Relaxed surfaces of CaCu9Ga4 (I4/mcm)

Miller indices refer to the conventional cell with roughly a = 8.3 Å, c = 12.0 Å. A slab's termination, or an adsorbate's site, needn't be the most stable one. Unless it was free, the lattice is the bulk crystal's, which may come from another functional.

A (001) slab (4 Ca, 36 Cu and 16 Ga atoms), relaxed in r2SCAN:
56
Lattice="8.159 0 0 0 8.159 0 0 0 26.8828" pbc="T T F"
Ca 0 0 7.959
Cu 5.044 0.857 8.452
Cu 0.857 3.115 8.452
Cu 7.302 5.044 8.452
Cu 3.115 7.302 8.452
Ga 2.655 1.542 8.887
Ga 6.617 2.655 8.887
Ga 1.542 5.504 8.887
Ga 5.504 6.617 8.887
Cu 4.08 0 10.52
Cu 6.508 0.53 10.538
Cu 0.53 1.651 10.538
Cu 4.598 2.425 10.467
Cu 2.425 3.561 10.467
Cu 0 4.08 10.52
Cu 5.734 4.598 10.467
Cu 3.561 5.734 10.467
Cu 7.629 6.508 10.538
Cu 1.651 7.629 10.538
Ga 2.632 1.474 11.898
Ga 6.685 2.632 11.898
Ga 1.474 5.527 11.898
Ga 5.527 6.685 11.898
Cu 5.043 0.966 12.625
Cu 0.966 3.116 12.625
Cu 7.193 5.043 12.625
Cu 3.116 7.193 12.625
Ca 0 0 13.439
Ca 4.08 4.08 13.444
Cu 3.113 0.963 14.258
Cu 7.196 3.113 14.258
Cu 0.963 5.046 14.258
Cu 5.046 7.196 14.258
Ga 5.554 1.447 14.985
Ga 1.447 2.605 14.985
Ga 6.712 5.554 14.985
Ga 2.605 6.712 14.985
Cu 3.55 2.429 16.345
Cu 5.73 3.55 16.345
Cu 2.429 4.609 16.345
Cu 4.609 5.73 16.345
Cu 4.08 0 16.363
Cu 1.655 0.519 16.415
Cu 7.64 1.655 16.415
Cu 0 4.08 16.363
Cu 0.519 6.504 16.415
Cu 6.504 7.64 16.415
Ga 5.622 1.424 17.996
Ga 1.424 2.537 17.996
Ga 6.735 5.622 17.996
Ga 2.537 6.735 17.996
Cu 3.223 0.964 18.431
Cu 7.195 3.223 18.431
Cu 0.964 4.936 18.431
Cu 4.936 7.195 18.431
Ca 4.08 4.08 18.923

A (001) slab with H added as an adsorbate (4 Ca, 36 Cu, 16 Ga and 1 H atoms), relaxed in r2SCAN with the first 29 atoms held:
57
Lattice="8.159 0 0 0 8.159 0 0 0 26.8828" pbc="T T F"
Ca 0 0 6.709
Cu 5.044 0.857 7.202
Cu 0.857 3.115 7.202
Cu 7.302 5.044 7.202
Cu 3.115 7.302 7.202
Ga 2.655 1.542 7.637
Ga 6.617 2.655 7.637
Ga 1.542 5.504 7.637
Ga 5.504 6.617 7.637
Cu 4.598 2.425 9.217
Cu 2.425 3.561 9.217
Cu 5.734 4.598 9.217
Cu 3.561 5.734 9.217
Cu 4.08 0 9.27
Cu 6.508 0.53 9.288
Cu 0.53 1.651 9.288
Cu 0 4.08 9.27
Cu 7.629 6.508 9.288
Cu 1.651 7.629 9.288
Ga 2.632 1.474 10.648
Ga 6.685 2.632 10.648
Ga 1.474 5.527 10.648
Ga 5.527 6.685 10.648
Cu 5.043 0.966 11.375
Cu 0.966 3.116 11.375
Cu 7.193 5.043 11.375
Cu 3.116 7.193 11.375
Ca 0 0 12.189
Ca 4.08 4.08 12.194
Cu 3.105 0.961 13.011
Cu 7.198 3.105 13.011
Cu 0.961 5.054 13.011
Cu 5.054 7.198 13.011
Ga 5.527 1.459 13.734
Ga 1.459 2.632 13.734
Ga 6.7 5.527 13.734
Ga 2.632 6.7 13.734
H 0 0 15.108
Cu 4.08 0 15.123
Cu 3.532 2.43 15.114
Cu 5.729 3.532 15.114
Cu 0 4.08 15.123
Cu 2.43 4.627 15.114
Cu 4.627 5.729 15.114
Cu 1.682 0.532 15.174
Cu 7.627 1.682 15.174
Cu 0.532 6.477 15.174
Cu 6.477 7.627 15.174
Ga 5.59 1.44 16.763
Ga 1.44 2.569 16.763
Ga 6.719 5.59 16.763
Ga 2.569 6.719 16.763
Cu 3.209 0.957 17.198
Cu 7.202 3.209 17.198
Cu 0.957 4.95 17.198
Cu 4.95 7.202 17.198
Ca 4.08 4.08 17.707

A (001) slab with H added as an adsorbate (4 Ca, 36 Cu, 16 Ga and 1 H atoms), relaxed in r2SCAN with the first 29 atoms held:
57
Lattice="8.159 0 0 0 8.159 0 0 0 26.8828" pbc="T T F"
Ca 0 0 6.709
Cu 5.044 0.857 7.202
Cu 0.857 3.115 7.202
Cu 7.302 5.044 7.202
Cu 3.115 7.302 7.202
Ga 2.655 1.542 7.637
Ga 6.617 2.655 7.637
Ga 1.542 5.504 7.637
Ga 5.504 6.617 7.637
Cu 4.598 2.425 9.217
Cu 2.425 3.561 9.217
Cu 5.734 4.598 9.217
Cu 3.561 5.734 9.217
Cu 4.08 0 9.27
Cu 6.508 0.53 9.288
Cu 0.53 1.651 9.288
Cu 0 4.08 9.27
Cu 7.629 6.508 9.288
Cu 1.651 7.629 9.288
Ga 2.632 1.474 10.648
Ga 6.685 2.632 10.648
Ga 1.474 5.527 10.648
Ga 5.527 6.685 10.648
Cu 5.043 0.966 11.375
Cu 0.966 3.116 11.375
Cu 7.193 5.043 11.375
Cu 3.116 7.193 11.375
Ca 0 0 12.189
Ca 4.08 4.08 12.194
Cu 3.125 0.968 13.006
Cu 7.224 3.134 13.036
Cu 0.958 5.029 13.017
Cu 5.062 7.174 13.004
Ga 5.573 1.455 13.719
Ga 1.458 2.614 13.725
Ga 2.618 6.688 13.707
Ga 6.733 5.535 13.759
Cu 4.114 0 15.071
Cu 1.647 0.485 15.095
Cu 3.566 2.432 15.101
Cu 5.752 3.538 15.111
Cu 2.455 4.603 15.085
Cu 4.632 5.71 15.119
Cu 6.543 7.626 15.147
Cu 7.642 1.652 15.156
Cu 0.051 4.086 15.197
Cu 0.553 6.462 15.227
Ga 2.575 6.725 16.644
Ga 5.62 1.418 16.72
Ga 1.436 2.482 16.653
Ga 6.785 5.598 16.749
Cu 3.23 0.929 17.139
Cu 4.974 7.186 17.142
Cu 7.202 3.188 17.196
Cu 1.057 4.87 17.336
Ca 4.028 4.085 17.727
H 1.983 4.712 18.58
